Relaxed structures: Ag2CdSnTe4

In Ag2CdSnTe4, every Sn atom was replaced by Ti, V, Zr or Pb. Each began in the structure of Ag2CdSnTe4, and the atoms and the lattice relaxed within its symmetry.

Ag2CdSnTe4 (I-42m), relaxed in TM (VASP):
{"group": "I-42m", "cell": {"a": 6.405, "c": 12.881}, "sites": [["Ag", "4d", 0, 0.5, 0.25], ["Cd", "2a", 0, 0, 0], ["Sn", "2b", 0, 0, 0.5], ["Te", "8i", 0.2458, 0.2458, 0.6295]]}

Ag2CdSnTe4 (I-42m), relaxed in HSE06 (our DFT code):
{"group": "I-42m", "cell": {"a": 6.458, "c": 13.085}, "sites": [["Ag", "4d", 0, 0.5, 0.25], ["Cd", "2a", 0, 0, 0], ["Sn", "2b", 0, 0, 0.5], ["Te", "8i", 0.2441, 0.2441, 0.627]]}

Ag2CdTiTe4 (I-42m), relaxed in PBEsol (our DFT code):
{"group": "I-42m", "cell": {"a": 6.326, "c": 12.483}, "sites": [["Ag", "4d", 0, 0.5, 0.25], ["Cd", "2a", 0, 0, 0], ["Te", "8i", 0.2356, 0.2356, 0.6236], ["Ti", "2b", 0, 0, 0.5]]}

Ag2CdTiTe4 (I-42m), relaxed in TM (VASP):
{"group": "I-42m", "cell": {"a": 6.349, "c": 12.527}, "sites": [["Ag", "4d", 0, 0.5, 0.25], ["Cd", "2a", 0, 0, 0], ["Te", "8i", 0.2356, 0.2356, 0.6232], ["Ti", "2b", 0, 0, 0.5]]}

Ag2CdTiTe4 (I-42m), relaxed in HSE06 (our DFT code):
{"group": "I-42m", "cell": {"a": 6.392, "c": 12.795}, "sites": [["Ag", "4d", 0, 0.5, 0.25], ["Cd", "2a", 0, 0, 0], ["Te", "8i", 0.2337, 0.2337, 0.6206], ["Ti", "2b", 0, 0, 0.5]]}

Ag2CdVTe4 (I-42m), spin-polarized, relaxed in PBEsol (our DFT code):
{"group": "I-42m", "cell": {"a": 6.312, "c": 12.243}, "sites": [["Ag", "4d", 0, 0.5, 0.25], ["Cd", "2a", 0, 0, 0], ["Te", "8i", 0.2311, 0.2311, 0.6218], ["V", "2b", 0, 0, 0.5]]}

Ag2CdVTe4 (I-42m), spin-polarized, relaxed in TM (VASP):
{"group": "I-42m", "cell": {"a": 6.337, "c": 12.314}, "sites": [["Ag", "4d", 0, 0.5, 0.25], ["Cd", "2a", 0, 0, 0], ["Te", "8i", 0.2321, 0.2321, 0.6217], ["V", "2b", 0, 0, 0.5]]}

Ag2CdVTe4 (I-42m), spin-polarized, relaxed in HSE06 (our DFT code):
{"group": "I-42m", "cell": {"a": 6.241, "c": 13.284}, "sites": [["Ag", "4d", 0, 0.5, 0.25], ["Cd", "2a", 0, 0, 0], ["Te", "8i", 0.2352, 0.2352, 0.6208], ["V", "2b", 0, 0, 0.5]]}

Ag2CdZrTe4 (I-42m), relaxed in PBEsol (our DFT code):
{"group": "I-42m", "cell": {"a": 6.421, "c": 12.661}, "sites": [["Ag", "4d", 0, 0.5, 0.25], ["Cd", "2a", 0, 0, 0], ["Te", "8i", 0.2451, 0.2451, 0.6276], ["Zr", "2b", 0, 0, 0.5]]}

Ag2CdZrTe4 (I-42m), relaxed in TM (VASP):
{"group": "I-42m", "cell": {"a": 6.447, "c": 12.703}, "sites": [["Ag", "4d", 0, 0.5, 0.25], ["Cd", "2a", 0, 0, 0], ["Te", "8i", 0.245, 0.245, 0.6271], ["Zr", "2b", 0, 0, 0.5]]}

Ag2CdZrTe4 (I-42m), relaxed in HSE06 (our DFT code):
{"group": "I-42m", "cell": {"a": 6.497, "c": 12.976}, "sites": [["Ag", "4d", 0, 0.5, 0.25], ["Cd", "2a", 0, 0, 0], ["Te", "8i", 0.2435, 0.2435, 0.6245], ["Zr", "2b", 0, 0, 0.5]]}

Ag2CdPbTe4 (I-42m), relaxed in PBEsol (our DFT code):
{"group": "I-42m", "cell": {"a": 6.486, "c": 12.788}, "sites": [["Ag", "4d", 0, 0.5, 0.25], ["Cd", "2a", 0, 0, 0], ["Pb", "2b", 0, 0, 0.5], ["Te", "8i", 0.2433, 0.2433, 0.135]]}

Ag2CdPbTe4 (I-42m), relaxed in TM (VASP):
{"group": "I-42m", "cell": {"a": 6.503, "c": 12.819}, "sites": [["Ag", "4d", 0, 0.5, 0.25], ["Cd", "2a", 0, 0, 0], ["Pb", "2b", 0, 0, 0.5], ["Te", "8i", 0.2447, 0.2447, 0.1341]]}

Ag2CdPbTe4 (I-42m), relaxed in HSE06 (our DFT code):
{"group": "I-42m", "cell": {"a": 6.527, "c": 13.098}, "sites": [["Ag", "4d", 0, 0.5, 0.25], ["Cd", "2a", 0, 0, 0], ["Pb", "2b", 0, 0, 0.5], ["Te", "8i", 0.249, 0.249, 0.1304]]}
